Relaxed crystal structures

Li2Mg2In (P4/mbm), relaxed in r2SCAN:
{"group": "P4/mbm", "cell": {"a": 7.368, "c": 3.676}, "sites": [["Mg", "4h", 0.1618, 0.6618, 0.5], ["Li", "4g", 0.364, 0.864, 0], ["In", "2a", 0, 0, 0]]}

Li2Cd2In (R-3m), relaxed in r2SCAN:
{"group": "R-3m", "cell": {"a": 4.789, "c": 14.806}, "sites": [["In", "3a", 0, 0, 0], ["Li", "6c", 0, 0, 0.203], ["Cd", "6c", 0, 0, 0.4044]]}

Li2Mg2In (R-3m), relaxed in PBE:
{"group": "R-3m", "cell": {"a": 4.87, "c": 15.04}, "sites": [["In", "3a", 0, 0, 0], ["Li", "6c", 0, 0, 0.1951], ["Mg", "6c", 0, 0, 0.3984]]}

Li2InGa2 (R-3m), relaxed in PBE:
{"group": "R-3m", "cell": {"a": 4.712, "c": 14.695}, "sites": [["In", "3a", 0, 0, 0], ["Li", "6c", 0, 0, 0.209], ["Ga", "6c", 0, 0, 0.4114]]}

Li2Tl2In (I4/mmm), relaxed in r2SCAN:
{"group": "I4/mmm", "cell": {"a": 3.499, "c": 18.169}, "sites": [["In", "2a", 0, 0, 0], ["Li", "4e", 0, 0, 0.4095], ["Tl", "4e", 0, 0, 0.1896]]}

Li2Mg2In (R-3m), relaxed in r2SCAN:
{"group": "R-3m", "cell": {"a": 4.813, "c": 29.268}, "sites": [["Mg", "3a", 0, 0, 0], ["Mg", "3b", 0, 0, 0.5], ["Li", "6c", 0, 0, 0.1003], ["Mg", "6c", 0, 0, 0.2058], ["Li", "6c", 0, 0, 0.3023], ["In", "6c", 0, 0, 0.3989]]}

Mg2Hg2In (I4mm), relaxed in r2SCAN:
{"group": "I4mm", "cell": {"a": 3.429, "c": 18.641}, "sites": [["In", "2a", 0, 0, 0], ["Mg", "2a", 0, 0, 0.61], ["Hg", "2a", 0, 0, 0.2019], ["Mg", "2a", 0, 0, 0.7971], ["Hg", "2a", 0, 0, 0.39]]}

Li2Hg2In (I4mm), relaxed in PBE:
{"group": "I4mm", "cell": {"a": 3.31, "c": 18.637}, "sites": [["In", "2a", 0, 0, 0], ["Li", "2a", 0, 0, 0.6042], ["Hg", "2a", 0, 0, 0.1932], ["Li", "2a", 0, 0, 0.7874], ["Hg", "2a", 0, 0, 0.3757]]}

Mg2Hg2In (I4mm), relaxed in PBE:
{"group": "I4mm", "cell": {"a": 3.627, "c": 17.445}, "sites": [["In", "2a", 0, 0, 0], ["Mg", "2a", 0, 0, 0.6092], ["Hg", "2a", 0, 0, 0.2008], ["Mg", "2a", 0, 0, 0.7992], ["Hg", "2a", 0, 0, 0.3916]]}
